Relaxed structures: Pnma Ni2Si(001) on Fm-3m ScS(100)

3 cells of Ni2Si(001) on 4 of ScS(100), with [010] along [011]; the film is strained by −0.1% and −0.5% in the plane and +0.6% along its normal. The learned potential PET-MAD placed the film on the substrate, for up to three pairs of terminations. DFT then relaxed up to 6 Å on each side of the interface, with the rest of the substrate held and the rest of the film rigid, and the same atoms of each slab alone.

The interface (48 Ni, 20 S, 20 Sc and 24 Si atoms), relaxed in r2SCAN+rVV10:
112
Lattice="3.6805 0 0 0 14.7218 0 0 0 40.32" pbc="T T F"
S 1.84 1.835 7.327
S 1.84 5.516 7.327
S 1.84 9.196 7.327
S 1.84 12.876 7.327
Sc 0 3.675 7.632
Sc 0 7.355 7.632
Sc 0 11.036 7.632
Sc 0 14.716 7.632
Sc 1.841 1.836 10.012
Sc 1.841 5.517 10.012
Sc 1.841 9.197 10.012
Sc 1.841 12.878 10.012
S 3.679 3.676 10.094
S 3.679 7.356 10.094
S 3.679 11.037 10.094
S 3.679 14.717 10.094
Sc 0 0 12.638
S 1.84 1.84 12.638
Sc 0 3.681 12.638
S 1.84 5.521 12.638
Sc 0 7.361 12.638
S 1.84 9.201 12.638
Sc 0 11.041 12.638
S 1.84 12.882 12.638
Sc 1.84 5.529 15.133
Sc 1.84 1.865 15.226
S 3.68 3.686 15.247
Sc 1.839 9.188 15.239
Sc 1.84 12.871 15.207
S 3.68 0.015 15.267
S 3.68 7.371 15.293
S 3.68 11.027 15.336
S 1.839 5.506 17.608
S 1.839 12.976 17.746
S 1.839 1.933 17.815
S 1.839 9.158 17.922
Sc 3.679 7.252 18.195
Sc 3.679 11.164 18.299
Sc 3.679 3.781 18.421
Sc 3.679 0.086 18.587
Ni 1.839 12.646 19.942
Ni 1.838 2.787 19.984
Ni 1.838 8.088 19.961
Si 1.838 5.1 20.382
Si 1.838 10.269 20.495
Si 1.838 0.252 20.557
Ni 3.678 6.42 20.817
Ni 3.679 11.373 21.07
Ni 3.679 1.485 21.163
Ni 3.678 3.966 21.498
Ni 3.678 8.937 21.542
Ni 3.678 13.788 21.605
Si 1.838 7.598 22.163
Si 1.838 2.721 22.259
Si 1.838 12.546 22.254
Ni 1.838 5.333 22.666
Ni 1.838 10.244 22.736
Ni 1.838 0.443 22.778
Ni 3.678 7.025 23.423
Ni 3.678 2.141 23.539
Ni 3.678 11.902 23.517
Si 3.678 4.73 23.851
Si 3.678 9.592 23.88
Si 3.678 14.55 23.9
Ni 1.838 3.518 24.544
Ni 1.838 8.38 24.523
Ni 1.838 13.301 24.546
Ni 1.838 5.962 25.129
Ni 1.838 1.056 25.171
Ni 1.838 10.855 25.156
Si 3.678 2.244 25.806
Si 3.678 7.152 25.806
Si 3.678 12.059 25.806
Ni 3.678 4.549 26.172
Ni 3.678 9.456 26.172
Ni 3.678 14.364 26.172
Ni 1.837 2.922 27.024
Ni 1.837 7.83 27.024
Ni 1.837 12.737 27.024
Si 1.837 0.318 27.388
Si 1.837 5.226 27.388
Si 1.837 10.133 27.388
Ni 3.677 1.525 28.062
Ni 3.677 6.433 28.062
Ni 3.677 11.34 28.062
Ni 3.677 3.976 28.612
Ni 3.677 8.883 28.612
Ni 3.677 13.791 28.612
Si 1.838 2.79 29.341
Si 1.838 7.697 29.341
Si 1.838 12.604 29.341
Ni 1.838 0.468 29.66
Ni 1.838 5.375 29.66
Ni 1.838 10.282 29.66
Ni 3.677 2.135 30.507
Ni 3.677 7.043 30.507
Ni 3.677 11.95 30.507
Si 3.679 4.695 30.843
Si 3.679 9.602 30.843
Si 3.679 14.509 30.843
Ni 1.837 3.481 31.716
Ni 1.837 8.389 31.716
Ni 1.837 13.296 31.716
Ni 1.837 1.064 32.069
Ni 1.837 5.971 32.069
Ni 1.837 10.878 32.069
Si 3.678 2.269 32.81
Si 3.678 7.176 32.81
Si 3.678 12.083 32.81
Ni 3.677 4.618 33.017
Ni 3.677 9.526 33.017
Ni 3.677 14.433 33.017

The strained slab of Pnma Ni2Si(001) alone (48 Ni and 24 Si atoms), relaxed in r2SCAN+rVV10:
72
Lattice="3.6805 0 0 0 14.7218 0 0 0 25.92" pbc="T T F"
Ni 1.836 2.908 6.513
Ni 1.836 7.815 6.513
Ni 1.836 12.722 6.513
Si 1.836 0.323 6.742
Si 1.836 5.23 6.742
Si 1.836 10.137 6.742
Ni 3.676 1.534 7.44
Ni 3.676 6.441 7.44
Ni 3.676 11.348 7.44
Ni 3.676 4.026 7.828
Ni 3.676 8.933 7.829
Ni 3.676 13.84 7.828
Si 1.836 2.764 8.688
Si 1.836 7.671 8.688
Si 1.836 12.579 8.688
Ni 1.836 0.429 9.047
Ni 1.836 5.336 9.047
Ni 1.836 10.244 9.047
Ni 3.676 2.093 9.869
Ni 3.676 7 9.869
Ni 3.676 11.908 9.869
Si 3.676 4.708 10.229
Si 3.676 9.616 10.229
Si 3.676 14.523 10.229
Ni 1.836 3.504 10.909
Ni 1.836 8.411 10.909
Ni 1.836 13.318 10.909
Ni 1.836 1.054 11.502
Ni 1.836 5.962 11.502
Ni 1.836 10.869 11.502
Si 3.676 2.254 12.171
Si 3.676 7.161 12.171
Si 3.676 12.069 12.171
Ni 3.676 4.559 12.537
Ni 3.676 9.466 12.537
Ni 3.676 14.373 12.537
Ni 1.835 2.932 13.389
Ni 1.835 7.839 13.389
Ni 1.835 12.746 13.389
Si 1.835 0.328 13.753
Si 1.835 5.235 13.753
Si 1.835 10.142 13.753
Ni 3.675 1.535 14.427
Ni 3.675 6.442 14.427
Ni 3.675 11.349 14.427
Ni 3.675 3.985 14.977
Ni 3.675 8.893 14.977
Ni 3.675 13.8 14.977
Si 1.837 2.799 15.706
Si 1.837 7.707 15.706
Si 1.837 12.614 15.706
Ni 1.837 0.477 16.024
Ni 1.837 5.385 16.024
Ni 1.837 10.292 16.024
Ni 3.676 2.145 16.872
Ni 3.676 7.052 16.872
Ni 3.676 11.96 16.872
Si 3.678 4.704 17.208
Si 3.678 9.612 17.208
Si 3.678 14.519 17.208
Ni 1.836 3.491 18.081
Ni 1.836 8.398 18.081
Ni 1.836 13.305 18.081
Ni 1.835 1.073 18.434
Ni 1.835 5.98 18.434
Ni 1.835 10.888 18.434
Si 3.677 2.278 19.175
Si 3.677 7.185 19.175
Si 3.677 12.092 19.175
Ni 3.675 4.628 19.382
Ni 3.675 9.535 19.382
Ni 3.675 14.442 19.382

The interface (48 Ni, 20 S, 20 Sc and 24 Si atoms), relaxed in r2SCAN+rVV10:
112
Lattice="3.6805 0 0 0 14.7218 0 0 0 40.32" pbc="T T F"
S 1.84 1.835 7.259
S 1.84 5.516 7.259
S 1.84 9.196 7.259
S 1.84 12.876 7.259
Sc 0 3.675 7.564
Sc 0 7.355 7.564
Sc 0 11.036 7.564
Sc 0 14.716 7.564
Sc 1.841 1.836 9.944
Sc 1.841 5.517 9.944
Sc 1.841 9.197 9.944
Sc 1.841 12.878 9.944
S 3.679 3.676 10.026
S 3.679 7.356 10.026
S 3.679 11.037 10.026
S 3.679 14.717 10.026
Sc 0 0 12.57
S 1.84 1.84 12.57
Sc 0 3.681 12.57
S 1.84 5.521 12.57
Sc 0 7.361 12.57
S 1.84 9.201 12.57
Sc 0 11.041 12.57
S 1.84 12.882 12.57
Sc 1.845 1.845 15.123
Sc 1.845 9.19 15.125
Sc 1.845 12.884 15.128
S 0.005 3.694 15.171
Sc 1.845 5.52 15.214
S 0.005 7.351 15.238
S 0.004 11.044 15.19
S 0.005 14.715 15.207
S 1.852 1.835 17.613
S 1.847 9.309 17.654
S 1.849 12.882 17.716
Sc 0.012 3.659 17.785
S 1.851 5.523 17.895
Sc 0.009 7.382 17.954
Sc 0.012 0.091 18.051
Sc 0.006 11.078 18.381
Ni 1.859 4.272 19.833
Ni 1.863 9.034 19.807
Ni 1.861 13.787 19.813
Si 0.02 2.963 20.437
Si 0.022 7.955 20.616
Si 0.021 12.801 20.665
Ni 0.021 0.581 20.76
Ni 0.021 5.627 20.865
Ni 0.022 10.448 20.876
Ni 1.861 2.258 21.596
Ni 1.862 7.207 21.697
Ni 1.861 12.012 21.727
Si 1.862 14.694 21.994
Si 1.862 4.925 22.06
Si 1.862 9.731 22.055
Ni 0.022 3.662 22.718
Ni 0.022 8.563 22.85
Ni 0.022 13.48 22.83
Ni 0.023 1.207 23.269
Ni 0.022 11.023 23.349
Ni 0.023 6.104 23.356
Si 1.863 2.422 23.927
Si 1.863 7.327 24.01
Si 1.863 12.255 24.01
Ni 1.863 4.671 24.348
Ni 1.863 14.539 24.327
Ni 1.863 9.606 24.357
Ni 0.023 2.981 25.198
Ni 0.023 12.819 25.242
Ni 0.023 7.901 25.251
Si 0.023 0.371 25.566
Si 0.023 5.278 25.566
Si 0.023 10.185 25.566
Ni 1.863 1.578 26.24
Ni 1.863 6.485 26.24
Ni 1.863 11.392 26.24
Ni 1.862 4.033 26.829
Ni 1.862 8.94 26.829
Ni 1.862 13.848 26.829
Si 0.023 2.827 27.503
Si 0.023 7.735 27.503
Si 0.023 12.642 27.503
Ni 0.023 0.522 27.866
Ni 0.023 5.43 27.866
Ni 0.023 10.337 27.866
Ni 1.862 2.176 28.71
Ni 1.862 7.083 28.71
Ni 1.862 11.99 28.71
Si 1.863 4.792 29.094
Si 1.863 9.699 29.094
Si 1.863 14.606 29.094
Ni 0.022 3.564 29.756
Ni 0.022 8.472 29.756
Ni 0.022 13.379 29.756
Ni 0.022 1.103 30.283
Ni 0.022 6.011 30.283
Ni 0.022 10.918 30.283
Si 1.864 2.351 30.993
Si 1.864 7.258 30.993
Si 1.864 12.165 30.993
Ni 1.862 4.588 31.407
Ni 1.862 9.495 31.407
Ni 1.862 14.403 31.407
Ni 0.022 3 32.214
Ni 0.022 7.907 32.214
Ni 0.022 12.815 32.214
Si 0.021 0.412 32.577
Si 0.021 5.319 32.577
Si 0.021 10.227 32.577
Ni 1.861 1.575 33.086
Ni 1.861 6.482 33.086
Ni 1.861 11.389 33.086

The strained slab of Pnma Ni2Si(001) alone (48 Ni and 24 Si atoms), relaxed in r2SCAN+rVV10:
72
Lattice="3.6805 0 0 0 14.7218 0 0 0 26.88" pbc="T T F"
Ni 1.866 4.142 6.893
Ni 1.866 9.051 6.888
Ni 1.866 13.956 6.89
Si 0.026 2.95 7.346
Si 0.026 7.862 7.346
Si 0.026 12.766 7.345
Ni 0.026 0.667 7.756
Ni 0.026 5.578 7.756
Ni 0.026 10.483 7.756
Ni 1.866 2.253 8.571
Ni 1.866 7.163 8.569
Ni 1.866 12.068 8.57
Si 1.866 0.016 8.972
Si 1.866 4.926 8.974
Si 1.866 9.831 8.972
Ni 0.026 3.666 9.666
Ni 0.026 8.573 9.668
Ni 0.026 13.48 9.667
Ni 0.026 1.222 10.226
Ni 0.026 6.13 10.226
Ni 0.026 11.037 10.226
Si 1.866 2.468 10.87
Si 1.866 7.375 10.871
Si 1.866 12.282 10.871
Ni 1.867 4.734 11.255
Ni 1.867 9.642 11.255
Ni 1.867 14.549 11.255
Ni 0.026 3.055 12.119
Ni 0.026 7.962 12.12
Ni 0.026 12.869 12.12
Si 0.026 0.431 12.469
Si 0.026 5.339 12.469
Si 0.026 10.246 12.469
Ni 1.866 1.638 13.143
Ni 1.866 6.545 13.143
Ni 1.866 11.453 13.143
Ni 1.865 4.093 13.731
Ni 1.865 9.001 13.731
Ni 1.865 13.908 13.731
Si 0.026 2.888 14.405
Si 0.026 7.795 14.405
Si 0.026 12.703 14.405
Ni 0.026 0.583 14.769
Ni 0.026 5.49 14.769
Ni 0.026 10.398 14.769
Ni 1.866 2.236 15.612
Ni 1.866 7.144 15.612
Ni 1.866 12.051 15.612
Si 1.866 4.852 15.996
Si 1.866 9.759 15.996
Si 1.866 14.667 15.996
Ni 0.025 3.625 16.659
Ni 0.025 8.532 16.659
Ni 0.025 13.44 16.659
Ni 0.026 1.164 17.185
Ni 0.026 6.071 17.185
Ni 0.026 10.979 17.185
Si 1.867 2.411 17.895
Si 1.867 7.319 17.895
Si 1.867 12.226 17.895
Ni 1.865 4.649 18.31
Ni 1.865 9.556 18.31
Ni 1.865 14.463 18.31
Ni 0.025 3.061 19.116
Ni 0.025 7.968 19.116
Ni 0.025 12.875 19.116
Si 0.024 0.473 19.48
Si 0.024 5.38 19.48
Si 0.024 10.287 19.48
Ni 1.865 1.635 19.988
Ni 1.865 6.542 19.988
Ni 1.865 11.45 19.988

The interface (48 Ni, 20 S, 20 Sc and 24 Si atoms), relaxed in r2SCAN+rVV10:
112
Lattice="3.6805 0 0 0 14.7218 0 0 0 40.32" pbc="T T F"
S 1.84 1.835 7.268
S 1.84 5.516 7.268
S 1.84 9.196 7.268
S 1.84 12.876 7.268
Sc 0 3.675 7.573
Sc 0 7.355 7.573
Sc 0 11.036 7.573
Sc 0 14.716 7.573
Sc 1.841 1.836 9.953
S 3.679 3.676 10.035
Sc 1.841 5.517 9.953
S 3.679 7.356 10.035
Sc 1.841 9.197 9.953
S 3.679 11.037 10.035
Sc 1.841 12.878 9.953
S 3.679 14.717 10.035
Sc 0 0 12.579
S 1.84 1.84 12.579
Sc 0 3.681 12.579
S 1.84 5.521 12.579
Sc 0 7.361 12.579
S 1.84 9.201 12.579
Sc 0 11.041 12.579
S 1.84 12.882 12.579
Sc 1.839 5.544 15.104
Sc 1.839 9.221 15.11
Sc 1.839 1.851 15.157
S 3.68 3.696 15.22
S 3.68 7.38 15.156
Sc 1.839 12.861 15.195
S 3.679 11.045 15.254
S 3.68 14.715 15.276
S 1.838 5.638 17.607
S 1.838 9.123 17.645
S 1.838 1.943 17.717
S 1.838 12.806 17.869
Sc 3.678 10.983 18.167
Sc 3.678 0.062 18.316
Sc 3.678 3.781 18.3
Sc 3.677 7.333 18.731
Si 1.837 4.986 20.135
Si 1.836 9.571 20.132
Ni 1.837 2.633 20.209
Ni 1.836 12.309 20.192
Si 1.837 0.149 20.281
Ni 1.837 7.331 20.629
Ni 3.677 10.543 20.966
Ni 3.677 1 21.184
Ni 3.677 5.673 21.182
Si 3.677 3.248 21.483
Si 3.677 12.834 21.519
Si 3.677 7.975 21.725
Ni 1.837 14.067 22.313
Ni 1.836 4.346 22.379
Ni 1.837 9.227 22.386
Ni 1.836 1.858 22.766
Ni 1.836 11.668 22.755
Ni 1.836 6.773 23.05
Si 3.676 10.493 23.439
Si 3.676 0.626 23.497
Si 3.676 5.497 23.546
Ni 3.676 3.201 23.843
Ni 3.676 13.056 23.864
Ni 3.676 8.251 23.957
Ni 1.836 0.045 24.744
Ni 1.836 4.899 24.799
Ni 1.836 9.956 24.757
Si 1.836 2.637 25.083
Si 1.836 12.48 25.086
Si 1.836 7.677 25.169
Ni 3.676 1.462 25.784
Ni 3.676 6.369 25.784
Ni 3.676 11.276 25.784
Ni 3.677 3.913 26.366
Ni 3.677 8.821 26.366
Ni 3.677 13.728 26.366
Si 1.836 0.212 27.043
Si 1.836 5.12 27.043
Si 1.836 10.027 27.043
Ni 1.836 2.517 27.409
Ni 1.836 7.424 27.409
Ni 1.836 12.331 27.409
Ni 3.675 0.874 28.246
Ni 3.675 5.781 28.246
Ni 3.675 10.688 28.246
Si 3.676 3.167 28.605
Si 3.676 8.074 28.605
Si 3.676 12.982 28.605
Ni 1.834 4.404 29.297
Ni 1.834 9.311 29.297
Ni 1.834 14.219 29.297
Ni 1.835 1.948 29.873
Ni 1.835 6.855 29.873
Ni 1.835 11.762 29.873
Si 3.676 0.713 30.533
Si 3.676 5.62 30.533
Si 3.676 10.528 30.533
Ni 3.676 3.353 30.842
Ni 3.676 8.26 30.842
Ni 3.676 13.167 30.842
Ni 1.834 0.132 31.778
Ni 1.834 5.039 31.778
Ni 1.834 9.946 31.778
Si 1.835 2.794 32.323
Si 1.835 7.701 32.323
Si 1.835 12.608 32.323
Ni 3.675 1.522 32.647
Ni 3.675 6.43 32.647
Ni 3.675 11.337 32.647
Ni 3.674 4.017 33.101
Ni 3.674 8.924 33.101
Ni 3.674 13.832 33.101

The strained slab of Pnma Ni2Si(001) alone (48 Ni and 24 Si atoms), relaxed in r2SCAN+rVV10:
72
Lattice="3.6805 0 0 0 14.7218 0 0 0 26.88" pbc="T T F"
Si 1.835 0.088 6.917
Si 1.835 4.995 6.917
Si 1.835 9.903 6.917
Ni 1.835 2.519 7.252
Ni 1.835 7.427 7.252
Ni 1.835 12.334 7.252
Ni 3.675 0.891 8.024
Ni 3.675 5.798 8.024
Ni 3.675 10.705 8.024
Si 3.675 3.185 8.347
Si 3.675 8.092 8.347
Si 3.675 13 8.347
Ni 1.835 4.342 9.121
Ni 1.835 9.25 9.121
Ni 1.835 14.157 9.121
Ni 1.835 1.875 9.683
Ni 1.835 6.782 9.683
Ni 1.835 11.69 9.683
Si 3.675 0.643 10.322
Si 3.675 5.55 10.322
Si 3.675 10.457 10.322
Ni 3.675 3.267 10.676
Ni 3.675 8.174 10.676
Ni 3.675 13.081 10.676
Ni 1.835 0.05 11.566
Ni 1.835 4.957 11.566
Ni 1.835 9.864 11.566
Si 1.834 2.686 11.916
Si 1.834 7.594 11.916
Si 1.834 12.501 11.916
Ni 3.675 1.451 12.585
Ni 3.675 6.359 12.585
Ni 3.675 11.266 12.585
Ni 3.675 3.903 13.168
Ni 3.675 8.811 13.168
Ni 3.675 13.718 13.168
Si 1.834 0.202 13.844
Si 1.834 5.109 13.844
Si 1.834 10.017 13.844
Ni 1.834 2.507 14.211
Ni 1.834 7.414 14.211
Ni 1.834 12.321 14.211
Ni 3.673 0.863 15.048
Ni 3.673 5.771 15.048
Ni 3.673 10.678 15.048
Si 3.674 3.157 15.406
Si 3.674 8.064 15.406
Si 3.674 12.971 15.406
Ni 1.832 4.394 16.099
Ni 1.832 9.301 16.099
Ni 1.832 14.208 16.099
Ni 1.834 1.938 16.675
Ni 1.834 6.845 16.675
Ni 1.834 11.752 16.675
Si 3.674 0.703 17.334
Si 3.674 5.61 17.334
Si 3.674 10.518 17.334
Ni 3.674 3.342 17.643
Ni 3.674 8.25 17.643
Ni 3.674 13.157 17.643
Ni 1.833 0.121 18.58
Ni 1.833 5.029 18.58
Ni 1.833 9.936 18.58
Si 1.833 2.784 19.125
Si 1.833 7.691 19.125
Si 1.833 12.598 19.125
Ni 3.673 1.512 19.449
Ni 3.673 6.42 19.449
Ni 3.673 11.327 19.449
Ni 3.672 4.007 19.903
Ni 3.672 8.914 19.903
Ni 3.672 13.821 19.903
